Relaxed surfaces of InBrCl2 (Fddd)

Miller indices refer to the conventional cell with roughly a = 7.3 Å, b = 10.5 Å, c = 23.0 Å. A slab's termination, or an adsorbate's site, needn't be the most stable one. Unless it was free, the lattice is the bulk crystal's, which may come from another functional.

A (111) slab (8 Br, 16 Cl and 8 In atoms), relaxed in r2SCAN+rVV10:
32
Lattice="6.4087 0 0 -2.1568 11.8977 0 0 0 25.5908" pbc="T T F"
Cl 2.749 5.928 6.695
Br 0.547 8.71 7.7
Cl 3.686 10.73 8.246
Cl 2.634 0.398 8.676
In 1.759 6.499 8.715
Br 5.909 2.381 9.133
In 1.603 10.215 9.589
Cl 2.672 4.343 9.823
Cl -0.375 5.895 9.855
In 0.563 0.141 10.111
Br 2.798 7.982 10.574
In 0.582 3.831 11.091
Cl -0.444 9.97 11.066
Cl 2.737 11.509 11.467
Br 1.602 1.583 12.103
Cl 4.939 3.638 12.548
Cl 1.532 5.176 13.043
Br 4.869 7.232 13.488
Cl 1.577 9.204 14.124
In -0.52 4.983 14.5
Cl -1.651 10.742 14.524
Br 3.672 0.832 15.017
In -0.502 8.674 15.48
Cl 0.437 2.919 15.736
Cl 3.798 4.471 15.768
In 2.711 10.497 16.002
Br 0.561 6.434 16.458
In 4.711 2.316 16.876
Cl 3.837 8.416 16.914
Cl 0.627 9.982 17.345
Br 5.924 0.104 17.891
Cl 3.721 2.887 18.896

A (101) slab (12 Br, 24 Cl and 12 In atoms), relaxed in r2SCAN+rVV10:
48
Lattice="10.4401 0 0 0 12.0916 0 0 0 24.945" pbc="T T F"
Br 9.063 4.618 7.216
Br 1.377 10.664 7.216
Cl 7.028 1.535 7.504
Cl 3.412 7.58 7.504
Cl 1 2.071 8.158
Cl 9.44 8.117 8.158
In 8.982 2.242 8.542
In 1.458 8.288 8.542
Cl 3.831 0.153 9.547
In 9.12 5.947 9.501
Cl 6.609 6.198 9.547
In 1.32 11.993 9.501
Cl 1.173 5.989 9.692
Cl 9.267 12.035 9.692
Br 3.959 3.606 10.704
Br 6.481 9.652 10.704
Br 8.959 3.56 10.777
Br 1.481 9.606 10.777
Cl 6.454 1.019 11.847
Cl 1.396 1.091 11.76
Cl 3.987 7.064 11.847
Cl 9.044 7.137 11.76
In 3.923 1.213 11.866
In 6.517 7.259 11.866
In 3.923 4.833 13.079
Cl 6.454 5.027 13.098
In 6.517 10.879 13.079
Cl 3.987 11.073 13.098
Cl 1.396 4.955 13.185
Cl 9.044 11.001 13.185
Br 3.959 2.44 14.241
Br 8.959 2.486 14.168
Br 1.481 8.532 14.168
Br 6.481 8.486 14.241
Cl 1.173 0.057 15.253
Cl 9.267 6.103 15.253
In 9.12 0.099 15.444
Cl 3.831 5.893 15.398
In 1.32 6.144 15.444
Cl 6.609 11.939 15.398
In 8.982 3.803 16.403
In 1.458 9.849 16.403
Cl 1 3.975 16.787
Cl 9.44 10.021 16.787
Cl 7.028 4.511 17.441
Cl 3.412 10.557 17.441
Br 9.063 1.428 17.729
Br 1.377 7.474 17.729

A (100) slab (12 Br, 24 Cl and 12 In atoms), relaxed in r2SCAN+rVV10:
48
Lattice="10.4401 0 0 -5.22 11.5059 0 0 0 27.3438" pbc="T T F"
Br -1.305 2.876 7.307
Cl 6.934 0.143 8.533
Cl 0.896 5.61 8.533
Cl 1.008 0.682 8.939
Cl 6.822 5.071 8.939
Br -3.915 8.629 9.028
In 8.984 0.998 9.222
In -1.154 4.755 9.222
Br 3.915 2.876 10.849
Cl 4.027 6.529 10.86
In 6.548 6.72 10.892
In -3.938 10.538 10.892
Cl -1.417 10.73 10.86
Cl -1.387 6.604 10.992
Cl 3.997 10.655 10.992
Br -1.305 2.876 11.054
Cl 1.389 0.831 12.687
In 3.92 0.965 12.716
In 3.91 4.788 12.716
Cl 6.441 4.922 12.687
Br -3.915 8.629 12.749
Cl 6.448 0.792 12.768
Cl 1.382 4.961 12.768
Br 1.305 8.629 12.769
Br -1.305 2.876 14.595
Br 3.915 2.876 14.575
Cl 3.838 6.545 14.576
In 1.31 6.718 14.628
In 1.3 10.541 14.628
Cl -1.228 10.714 14.576
Cl -1.221 6.584 14.657
Cl 3.831 10.675 14.657
Br -3.915 8.629 16.29
Cl 1.223 0.851 16.352
Cl 6.607 4.902 16.352
Cl 6.637 0.776 16.484
In 9.158 0.967 16.452
In -1.328 4.786 16.452
Cl 1.193 4.977 16.484
Br 1.305 8.629 16.494
In 6.374 6.751 18.122
In -3.764 10.508 18.122
Br -1.305 2.876 18.316
Cl -1.602 6.435 18.405
Cl 4.212 10.824 18.405
Cl 4.324 5.896 18.811
Cl -1.714 11.363 18.811
Br -3.915 8.629 20.037

A (131) slab (16 Br, 32 Cl and 16 In atoms), relaxed in r2SCAN+rVV10:
64
Lattice="12.0916 0 0 3.4293 11.8274 0 0 0 26.8906" pbc="T T F"
Cl 5.091 2.576 7.139
Cl 13.437 11.116 7.056
Cl 7.908 8.209 7.326
Br 4.675 9.85 7.372
Cl 12.634 7.633 7.472
In 14.443 8.959 8.071
Br 8.532 2.524 8.352
In 6.055 7.841 8.674
Br 3.751 6.681 8.82
In 6.095 1.501 8.938
Cl 12.063 1.441 8.951
In 9.774 0.399 9.29
Cl 3.878 0.27 9.549
Br 10.748 11.114 9.6
Cl 7.088 5.734 9.773
Cl 11.05 4.626 10.293
Cl 14.193 10.038 10.285
Br 2.46 3.572 10.713
Cl 6.149 8.891 10.916
In 12.142 2.532 11.229
Cl 5.932 2.559 11.168
Br 9.637 7.903 11.474
Cl 9.891 1.377 11.629
In 3.677 1.44 11.752
In 7.255 6.825 12.02
Cl 13.142 6.924 12.075
Br 1.278 0.414 12.297
In 10.906 5.801 12.528
Cl 4.989 5.827 12.635
Cl 8.272 11.292 12.855
Br 8.522 4.739 13.09
Cl 12.179 10.123 13.417
Cl 12.004 3.701 13.474
Br 3.57 9.084 13.801
Cl 3.82 2.531 14.035
Cl 7.103 7.996 14.255
In 13.278 8.023 14.363
Br 7.384 1.582 14.593
Cl 11.042 6.9 14.816
In 4.837 6.998 14.87
In 4.986 0.556 15.139
Cl 10.863 0.619 15.261
Br 2.454 5.921 15.417
Cl 6.159 11.264 15.722
In 12.042 11.291 15.662
Cl 5.942 4.932 15.975
Br 9.632 10.251 16.177
Cl 9.991 3.785 16.606
Cl 13.133 9.198 16.598
Cl 5.003 8.089 17.118
Cl 4.784 1.726 17.342
Br 1.343 2.709 17.291
In 10.98 1.597 17.601
Cl 8.691 0.555 17.939
In 2.567 0.495 17.953
Br 8.341 7.142 18.071
In 6.037 5.982 18.217
Br 3.56 11.299 18.538
In 9.741 4.864 18.82
Cl 11.549 6.191 19.418
Br 7.416 3.973 19.519
Cl 4.184 5.615 19.564
Cl 10.746 2.707 19.835
Cl 7.001 11.248 19.751

A (102) slab (16 Br, 32 Cl and 16 In atoms), relaxed in r2SCAN+rVV10:
64
Lattice="10.4401 0 0 5.22 13.6994 0 0 0 26.8229" pbc="T T F"
Cl 6.904 2.826 6.862
Cl 11.334 2.613 7.171
Br 9.284 5.67 7.191
In 8.96 3.079 7.92
Br 6.483 11.773 7.881
Cl 3.717 0.861 8.34
Cl 3.525 8.772 8.401
In 1.177 0.455 8.467
Cl 9.097 0.634 8.598
Br 11.763 11.73 8.781
Cl 9.489 8.912 8.902
In 11.916 9.1 9.447
In 9.219 6.488 9.719
Cl 6.711 6.736 9.793
Cl 11.706 6.57 9.948
Br 3.894 3.948 10.235
Br 9.137 3.867 10.395
Cl 6.458 1.199 10.749
Cl 1.369 1.167 10.837
In 3.933 1.338 10.796
In 11.762 12.422 11.324
Cl 9.231 12.561 11.415
Cl 14.294 12.428 11.51
Br 6.568 9.81 11.871
Br 11.754 9.781 11.946
Cl 4.036 7.065 12.215
Cl 9.096 7.068 12.213
In 6.573 7.191 12.313
In 3.917 4.595 12.819
Cl 6.455 4.71 12.868
Cl 11.826 4.643 12.99
Br 9.161 1.844 13.444
Br 3.941 1.979 13.379
Cl 11.826 12.879 13.833
Cl 6.455 12.813 13.955
In 14.357 12.927 14.004
In 6.573 10.331 14.51
Cl 4.036 10.458 14.608
Cl 9.096 10.455 14.61
Br 11.754 7.741 14.877
Br 6.568 7.712 14.951
Cl 3.854 5.095 15.313
Cl 9.231 4.961 15.408
In 11.762 5.101 15.499
In 9.153 2.485 16.027
Cl 6.59 2.656 15.986
Cl 1.238 2.623 16.074
Br 9.137 13.655 16.428
Br 14.334 13.574 16.588
Cl 11.706 10.952 16.875
Cl 6.711 10.787 17.03
In 9.219 11.034 17.104
In 11.916 8.422 17.376
Cl 9.489 8.61 17.921
Br 11.763 5.792 18.042
Cl 3.877 3.188 18.225
In 6.397 3.368 18.356
Cl 3.525 8.75 18.422
Cl 8.937 2.962 18.483
In 3.739 0.744 18.903
Br 6.483 5.749 18.942
Br 9.284 11.853 19.632
Cl 6.114 1.21 19.652
Cl 1.684 0.996 19.961

A (011) slab (12 Br, 24 Cl and 12 In atoms), relaxed in r2SCAN+rVV10:
48
Lattice="7.4356 0 0 0 12.6346 0 0 0 27.0329" pbc="T T F"
Cl 3.269 3.548 6.382
Cl 0.449 9.865 6.382
Cl 6.686 3.043 7.342
Cl 4.468 9.36 7.342
In 4.626 4.478 8.019
In 6.528 10.795 8.019
Br 4.786 0.054 8.482
Br 6.367 6.371 8.482
Br 2.714 6.274 8.735
Br 1.004 12.591 8.735
In 6.651 1.741 9.473
In 4.503 8.059 9.473
Cl 4.691 3.278 10.183
Cl 6.462 9.595 10.183
Cl 0.976 3.323 10.388
Cl 2.741 9.64 10.388
Cl 6.552 0.797 11.837
Cl 4.601 7.115 11.837
Cl 2.789 0.703 12.081
Cl 0.929 7.021 12.081
In 0.943 2.343 12.721
In 2.775 8.66 12.721
Br 2.803 4.084 13.516
Br 6.517 4.084 13.516
Br 0.914 10.402 13.516
Br 4.636 10.402 13.516
In 0.943 5.826 14.312
In 2.775 12.143 14.312
Cl 0.929 1.148 14.952
Cl 2.789 7.465 14.952
Cl 4.601 1.054 15.196
Cl 6.552 7.371 15.196
Cl 0.976 4.845 16.645
Cl 2.741 11.163 16.645
Cl 4.691 4.891 16.85
Cl 6.462 11.208 16.85
In 4.503 0.11 17.56
In 6.651 6.427 17.56
Br 2.714 1.895 18.298
Br 1.004 8.212 18.298
Br 6.367 1.798 18.551
Br 4.786 8.115 18.551
In 4.626 3.691 19.014
In 6.528 10.008 19.014
Cl 6.686 5.126 19.691
Cl 4.468 11.443 19.691
Cl 3.269 4.621 20.651
Cl 0.449 10.938 20.651

A (113) slab (12 Br, 24 Cl and 12 In atoms), relaxed in r2SCAN+rVV10:
48
Lattice="6.4087 0 0 -0.0617 14.6601 0 0 0 27.6444" pbc="T T F"
Cl 0.566 3.042 5.838
Br 1.624 13.815 6.969
In 0.728 1.36 7.401
Cl 3.624 9.213 7.557
Br 1.959 5.893 7.812
Cl 0.458 10.296 8.308
Cl 4.922 1.061 8.52
In 1.624 8.13 8.761
Cl 1.592 2.282 9.552
In 4.796 9.753 9.707
Br 3.749 12.199 9.669
Cl 5.832 7.474 9.9
In 5.907 1.538 10.836
Br 4.865 3.982 10.797
Cl 2.726 8.765 10.89
Cl 0.445 13.864 10.953
Cl 3.868 0.488 11.918
Br 5.941 10.4 12.032
In 4.812 12.811 12.037
Cl 1.592 5.562 12.19
Br 0.599 2.11 13.186
In 5.916 4.547 13.197
Cl 4.784 6.821 13.241
Cl 2.77 11.975 13.296
Cl 5.795 13.24 14.348
Cl 3.843 3.733 14.404
In 2.711 6.008 14.447
Br 1.619 8.445 14.459
Cl 0.626 4.993 15.454
Br 2.686 0.154 15.612
In 3.754 12.404 15.607
Cl 4.759 10.066 15.726
Cl 1.712 11.351 16.692
Cl 5.901 1.789 16.755
Br 3.762 6.572 16.847
In 2.721 9.017 16.808
Cl 2.795 3.08 17.744
In 3.832 0.801 17.937
Br 4.817 13.015 17.975
Cl 0.627 8.273 18.093
In 0.594 2.425 18.883
Cl 3.705 9.493 19.124
Cl 1.76 0.258 19.336
Br 0.259 4.661 19.833
Cl 5.003 1.341 20.087
In 1.49 9.194 20.243
Br 0.533 11.399 20.675
Cl 1.652 7.512 21.806

A (010) slab (8 Br, 16 Cl and 8 In atoms), relaxed in r2SCAN+rVV10:
32
Lattice="7.4356 0 0 -3.7178 11.5059 0 0 0 27.2335" pbc="T T F"
Cl 1.291 6.272 8.715
Cl 0.568 10.987 8.715
Br 0.995 2.748 9.413
Br 4.582 3.005 9.413
In 2.785 0.914 9.754
In 2.792 4.839 9.754
Cl 4.709 6.57 9.803
Cl -2.85 10.689 9.803
Cl 2.791 0.807 12.227
Cl 2.786 4.946 12.227
In 4.68 6.726 12.295
Br 2.78 8.599 12.314
Br -0.921 8.66 12.314
In -2.821 10.533 12.295
Cl 6.521 0.814 12.409
Cl -0.945 4.939 12.409
Cl 4.662 6.567 14.824
Cl -2.804 10.692 14.824
In 6.539 0.973 14.938
Br 4.639 2.846 14.919
Br 0.938 2.907 14.919
In -0.962 4.78 14.938
Cl 0.932 6.56 15.006
Cl 0.927 10.699 15.006
Cl 6.568 0.817 17.431
Cl -0.991 4.936 17.431
In 0.926 6.667 17.479
In 0.933 10.592 17.479
Br -0.864 8.501 17.82
Br 2.723 8.758 17.82
Cl 3.15 0.519 18.518
Cl 2.427 5.234 18.518

A (123) slab (24 Br, 48 Cl and 24 In atoms), relaxed in r2SCAN+rVV10 with the first 48 atoms held:
96
Lattice="15.9751 0 0 5.6913 14.9797 0 0 0 29.3288" pbc="T T F"
Cl 1.598 0.954 12.679
Cl 17.837 12.226 12.657
In 9.638 1.067 12.797
In 6.12 2.317 12.799
Br 10.588 3.561 12.8
Cl 6.912 4.738 12.791
In 15.054 4.812 12.797
Br 16.005 7.306 12.8
Cl 12.318 8.52 12.769
Cl 9.131 9.844 12.828
Br 5.445 11.058 12.796
In 6.395 13.552 12.799
Cl 14.538 13.625 12.805
Br 10.861 14.803 12.796
Cl 14.161 2.429 12.917
Cl 3.612 6.138 12.94
Cl 7.869 1.639 14.523
Cl 13.296 5.347 14.545
Cl 8.041 12.913 14.635
Br 11.452 0.471 14.662
Cl 4.57 3.039 14.672
In 12.402 2.965 14.665
Br 16.868 4.216 14.662
In 5.361 5.46 14.664
In 17.819 6.71 14.665
Br 6.312 7.954 14.667
Cl 18.61 9.131 14.657
In 10.778 9.205 14.664
Br 11.728 11.699 14.667
Cl 20.83 14.237 14.694
Cl 9.884 6.822 14.784
Cl 15.311 10.531 14.806
Cl 3.592 6.032 16.389
Cl 9.019 9.74 16.411
Br 1.76 1.112 16.533
Cl 14.049 2.326 16.501
Br 7.175 4.864 16.528
In 8.126 7.358 16.531
Cl 16.268 7.432 16.538
Br 12.592 8.609 16.528
In 17.06 9.853 16.53
In 13.542 11.103 16.531
Br 18.01 12.347 16.533
Cl 14.334 13.524 16.523
In 6.501 13.598 16.53
Cl 10.862 3.65 16.56
Cl 5.607 11.215 16.65
Cl 11.034 14.924 16.672
Cl 13.579 10.645 6.763
Cl 3.309 0.291 8.672
In 13.381 10.777 9.065
Cl 17.807 12.464 9.195
Br 14.093 13.41 9.154
Cl 12.587 8.372 9.364
Cl 3.671 9.55 10.012
Br 9.026 7.361 10.097
Cl 11.226 11.326 10.28
Cl 14.914 4.784 10.477
Br 20.644 14.05 10.786
Cl 11.164 0.373 10.919
In 10.678 8.961 10.94
Br 15.18 10.386 10.923
In 16.04 12.947 10.884
In 3.372 0.405 10.988
Br 4.29 2.93 10.98
In 19.544 11.666 10.962
Cl 7.882 1.748 11.08
Cl 8.19 12.966 11.159
Cl 15.291 10.409 18.248
Cl 20.7 14.189 18.184
In 19.814 11.765 18.337
In 3.577 0.511 18.394
Cl 4.288 2.917 18.37
In 12.54 3.105 18.398
Br 13.63 5.502 18.358
Br 18.884 9.234 18.35
Cl 11.985 11.807 18.393
Br 8.293 13.002 18.413
In 12.781 14.223 18.41
Br 7.973 1.808 18.481
Cl 11.698 0.67 18.679
Cl 17.274 4.758 18.813
Cl 8.26 7.381 18.853
Cl 10.726 3.696 20.005
Cl 11.004 14.791 20.119
In 9.836 1.264 20.22
Br 14.619 13.676 20.218
Cl 2.089 1.218 20.357
Br 14.309 2.498 20.351
In 2.85 3.586 20.417
In 15.335 4.899 20.407
Cl 19.844 11.887 20.653
Cl 14.859 6.873 21.521
Br 4.725 4.619 21.601
Cl 17.01 4.037 22.13
Cl 9.939 1.35 22.531

A (001) slab (4 Br, 8 Cl and 4 In atoms), relaxed in r2SCAN+rVV10:
16
Lattice="6.4087 0 0 -2.0951 6.0565 0 0 0 25.8459" pbc="T T F"
Br 1.617 4.525 6.643
In 1.629 4.539 9.087
Cl 3.708 3.037 9.277
Cl -0.445 6.049 9.277
Cl 4.764 0.033 10.739
Cl 0.596 2.993 10.747
In 2.681 1.513 10.982
Br 1.621 0.022 12.923
Br 3.744 3.003 12.923
In 2.681 1.513 14.864
Cl 4.762 0.029 15.107
Cl 0.602 3 15.099
Cl 1.577 0.045 16.569
Cl 3.782 2.985 16.568
In -0.522 1.519 16.759
Br -0.513 1.534 19.203

A (013) slab (16 Br, 32 Cl and 16 In atoms), relaxed in r2SCAN+rVV10 with the first 20 atoms held:
64
Lattice="7.4356 0 0 0 19.4326 0 0 0 26.703" pbc="T T F"
In 4.647 0.818 11.805
In 0.929 7.297 11.807
In 2.788 10.534 11.805
In 6.506 17.014 11.807
Cl 2.766 8.405 13.182
Cl 4.669 18.121 13.182
Cl 6.528 8.278 13.275
Cl 0.907 17.995 13.275
Br 2.793 1.954 13.351
Br 6.502 1.954 13.351
Cl 0.907 5.347 13.428
Br 0.934 11.671 13.351
Br 4.643 11.671 13.351
Cl 6.528 15.063 13.428
Cl 4.669 5.221 13.521
Cl 2.766 14.937 13.521
In 4.647 3.091 14.898
In 6.506 6.328 14.896
In 2.788 12.807 14.898
In 0.929 16.044 14.896
Br 3.539 0.43 6.71
Cl 0.252 6.045 6.666
Br 3.897 10.146 6.71
Cl 7.183 15.762 6.666
Cl 3.264 4.158 7.372
Cl 4.171 13.874 7.372
In 3.09 1.934 8.582
In 1.254 5.185 8.564
In 4.346 11.65 8.582
In 6.181 14.901 8.564
Cl 0.881 2.829 9.39
Cl 6.554 12.546 9.39
Cl 4.761 2.813 10.201
Br 6.671 6.089 10.195
Cl 2.675 12.529 10.201
Br 0.765 15.805 10.195
Cl 2.806 0.006 10.314
Br 2.901 6.226 10.293
Cl 4.63 9.722 10.314
Br 4.535 15.942 10.293
Cl 0.959 9.426 10.426
Cl 6.476 19.142 10.426
Cl 6.476 4.199 16.277
Cl 0.959 13.915 16.277
Cl 2.806 3.903 16.389
Br 4.534 7.399 16.41
Cl 4.63 13.619 16.389
Br 2.901 17.115 16.41
Cl 4.761 1.096 16.502
Br 0.764 7.537 16.508
Cl 2.675 10.812 16.502
Br 6.671 17.253 16.508
Cl 0.881 1.079 17.314
Cl 6.554 10.795 17.314
In 3.09 1.974 18.121
In 6.181 8.44 18.139
In 4.346 11.691 18.121
In 1.255 18.156 18.139
Cl 4.171 9.467 19.332
Cl 3.264 19.184 19.332
Br 3.541 3.479 19.993
Cl 7.182 7.577 20.037
Br 3.895 13.195 19.993
Cl 0.254 17.293 20.037

A (010) slab (8 Br, 16 Cl and 8 In atoms), relaxed in r2SCAN+rVV10 with the first 16 atoms held:
32
Lattice="7.4356 0 0 -3.7178 11.5059 0 0 0 22.3267" pbc="T T F"
Cl 4.669 6.559 9.78
Cl -2.81 10.7 9.78
In 6.506 0.957 9.858
Br 0.925 2.876 9.858
Br 4.652 2.876 9.858
In -0.929 4.796 9.858
Cl 0.907 6.559 9.937
Cl 0.952 10.7 9.937
Cl 6.484 0.806 12.39
Cl -0.907 4.947 12.39
Cl 2.81 0.806 12.547
Cl 2.766 4.947 12.547
In 0.929 6.71 12.468
Br -0.925 8.629 12.468
Br 2.784 8.629 12.468
In 0.929 10.548 12.468
Cl 2.45 0.52 6.286
Cl 3.127 5.233 6.286
Br -0.997 8.503 6.968
Br 2.856 8.756 6.968
In 4.653 6.661 7.296
In -2.794 10.598 7.296
Cl 6.46 0.82 7.351
Cl -0.884 4.932 7.351
In 2.794 0.908 15.031
In 2.783 4.845 15.031
Cl 0.884 6.573 14.976
Cl 0.975 10.685 14.976
Br 4.58 2.75 15.359
Br 0.997 3.003 15.359
Cl 4.309 6.273 16.041
Cl -2.45 10.986 16.041

A (001) slab (4 Br, 8 Cl and 4 In atoms), relaxed in r2SCAN+rVV10:
16
Lattice="6.4087 0 0 -2.0951 6.0565 0 0 0 24.234" pbc="T T F"
Cl 1.142 0.287 6.375
Cl 4.219 2.741 6.375
In -0.524 1.514 7.39
Br 4.728 0.037 9.239
Br 0.633 2.991 9.239
In -0.524 1.514 11.15
Cl 1.514 0.018 11.307
Cl 3.847 3.01 11.307
Cl 0.466 3.046 12.927
Cl 2.8 6.038 12.927
In -1.571 4.542 13.084
Br 3.68 3.066 14.995
Br -0.414 6.019 14.995
In -1.571 4.542 16.844
Cl 0.095 3.315 17.859
Cl 3.171 5.77 17.859

A (111) slab (12 Br, 24 Cl and 12 In atoms), relaxed in r2SCAN+rVV10 with the first 20 atoms held:
48
Lattice="6.4087 0 0 -2.1568 11.8977 0 0 0 31.4479" pbc="T T F"
Br 1.631 1.626 12.06
Cl 4.914 3.635 12.564
Cl 1.556 5.18 13.027
Br 4.84 7.188 13.531
Cl 1.582 9.175 14.116
In -0.493 4.948 14.503
Cl -1.622 10.734 14.526
Br 3.792 0.854 14.995
Cl 0.509 2.85 15.545
In -0.493 8.66 15.48
Cl 3.866 4.423 15.903
In 2.711 10.511 15.968
Br 0.583 6.419 16.453
In 4.868 2.325 16.945
Cl 3.841 8.437 16.922
Cl 0.636 9.996 17.332
Br 5.944 0.085 17.917
Cl 2.819 2.093 18.421
Cl -0.539 3.638 18.884
Br 2.745 5.647 19.388
Cl 2.745 5.979 6.687
Br 0.525 8.727 7.711
Cl 3.678 10.742 8.248
Cl 2.625 0.407 8.664
In 1.742 6.519 8.71
Br 5.882 2.398 9.135
In 1.597 10.233 9.597
Cl 2.647 4.363 9.795
Cl -0.393 5.919 9.866
In 0.558 0.162 10.106
Br 2.783 7.998 10.579
In 0.559 3.856 11.085
Cl -0.448 9.996 11.075
Cl 2.738 11.532 11.469
Cl -0.52 7.639 19.979
In 3.816 3.417 20.363
Cl 2.666 9.175 20.373
Br -0.565 11.173 20.869
In 3.817 7.111 21.342
Cl 4.768 1.354 21.582
Cl 1.728 2.91 21.653
In 0.621 8.938 21.851
Br 4.902 4.875 22.313
In 2.634 0.755 22.738
Cl 1.75 6.866 22.784
Cl -1.459 8.429 23.2
Br 1.694 10.443 23.736
Cl 1.63 1.294 24.761
